Relaxed surfaces of CaSnO3 (Pnma)

Miller indices refer to the conventional cell with roughly a = 5.7 Å, b = 7.9 Å, c = 5.5 Å. A slab's termination, or an adsorbate's site, needn't be the most stable one. Unless it was free, the lattice is the bulk crystal's, which may come from another functional.

A (001) slab with H added as an adsorbate (Ca8HO24Sn8, net moment 0.1 μB), relaxed in r2SCAN with the first 27 atoms held:
41
Lattice="5.6837 0 0 0 7.8946 0 0 0 25.472" pbc="T T F"
O 4.704 0.078 6.46
O 4.704 3.87 6.46
O 2.535 5.921 6.688
Ca 0.139 5.921 6.941
Ca 0.106 1.974 7.192
Sn 3.005 4.029 7.411
Sn 3.005 7.813 7.411
O 2.502 1.974 7.49
O 1.18 4.301 8.386
O 1.18 7.54 8.386
O 3.878 4.3 9.201
O 3.878 7.542 9.201
O 5.418 1.974 9.479
Sn 0.007 0.01 10.076
Sn 0.007 3.938 10.076
Ca 2.516 5.921 10.112
Ca 3.111 1.974 10.162
O 0.225 5.921 10.628
O 1.685 0.443 11.192
O 1.685 3.504 11.192
O 4.527 0.443 11.78
O 4.527 3.504 11.78
O 3.067 5.921 12.344
Ca 0.269 1.974 12.81
Sn 2.849 0.01 12.896
Sn 2.849 3.938 12.896
Ca 5.357 5.921 12.86
O 2.581 1.975 13.477
O 1.068 7.514 13.809
O 1.078 4.317 13.929
O 3.97 4.32 14.571
O 4.051 7.589 14.553
O 5.455 1.955 15.474
Sn 0.246 7.836 15.614
Ca 3.091 1.889 15.691
Sn 0.076 4.039 15.651
Ca 3.066 6.036 15.946
O 5.422 5.985 16.352
O 1.986 0.11 16.543
O 2.031 3.87 16.702
H 1.79 3.797 17.634

A (001) slab with H added as an adsorbate (Ca8HO24Sn8, net moment 0.1 μB), relaxed in r2SCAN with the first 27 atoms held:
41
Lattice="5.6837 0 0 0 7.8946 0 0 0 25.472" pbc="T T F"
O 4.704 0.078 6.46
O 4.704 3.87 6.46
O 2.535 5.921 6.688
Ca 0.139 5.921 6.941
Ca 0.106 1.974 7.192
Sn 3.005 4.029 7.411
Sn 3.005 7.813 7.411
O 2.502 1.974 7.49
O 1.18 4.301 8.386
O 1.18 7.54 8.386
O 3.878 4.3 9.201
O 3.878 7.542 9.201
O 5.418 1.974 9.479
Sn 0.007 0.01 10.076
Sn 0.007 3.938 10.076
Ca 2.516 5.921 10.112
Ca 3.111 1.974 10.162
O 0.225 5.921 10.628
O 1.685 0.443 11.192
O 1.685 3.504 11.192
O 4.527 0.443 11.78
O 4.527 3.504 11.78
O 3.067 5.921 12.344
Ca 0.269 1.974 12.81
Sn 2.849 0.01 12.896
Sn 2.849 3.938 12.896
Ca 5.357 5.921 12.86
O 2.627 1.966 13.513
O 1.063 4.293 13.812
O 1.026 7.57 13.813
O 4.055 4.267 14.595
O 3.994 7.523 14.585
H 3.266 7.745 15.32
O 5.545 1.965 15.535
Sn 0.311 4.02 15.651
Sn 0.432 7.842 15.722
Ca 3.194 2.18 15.763
Ca 3.228 5.713 16.241
O 5.563 5.936 16.342
O 2.343 0.043 16.377
O 2.032 3.866 16.63

A (001) slab with H added as an adsorbate (Ca8HO24Sn8, net moment 1 μB), relaxed in HSE06+D4 with the first 27 atoms held:
41
Lattice="5.6837 0 0 0 7.8946 0 0 0 25.472" pbc="T T F"
O 4.704 0.078 6.46
O 4.704 3.87 6.46
O 2.535 5.921 6.688
Ca 0.139 5.921 6.941
Ca 0.106 1.974 7.192
Sn 3.005 4.029 7.411
Sn 3.005 7.813 7.411
O 2.502 1.974 7.49
O 1.18 4.301 8.386
O 1.18 7.54 8.386
O 3.878 4.3 9.201
O 3.878 7.542 9.201
O 5.418 1.974 9.479
Sn 0.007 0.01 10.076
Sn 0.007 3.938 10.076
Ca 2.516 5.921 10.112
Ca 3.111 1.974 10.162
O 0.225 5.921 10.628
O 1.685 0.443 11.192
O 1.685 3.504 11.192
O 4.527 0.443 11.78
O 4.527 3.504 11.78
O 3.067 5.921 12.344
Ca 0.269 1.974 12.81
Sn 2.849 0.01 12.896
Sn 2.849 3.938 12.896
Ca 5.357 5.921 12.86
O 2.577 1.973 13.464
O 1.076 7.489 13.759
O 1.084 4.319 13.934
O 3.979 4.322 14.544
O 4.056 7.573 14.529
O 5.451 1.908 15.331
Sn 0.255 7.837 15.532
Ca 3.1 1.915 15.659
Sn 0.069 4.029 15.652
Ca 3.069 6.028 15.906
O 5.426 6.037 16.285
O 1.97 0.132 16.472
O 2.059 3.879 16.672
H 1.817 3.805 17.598
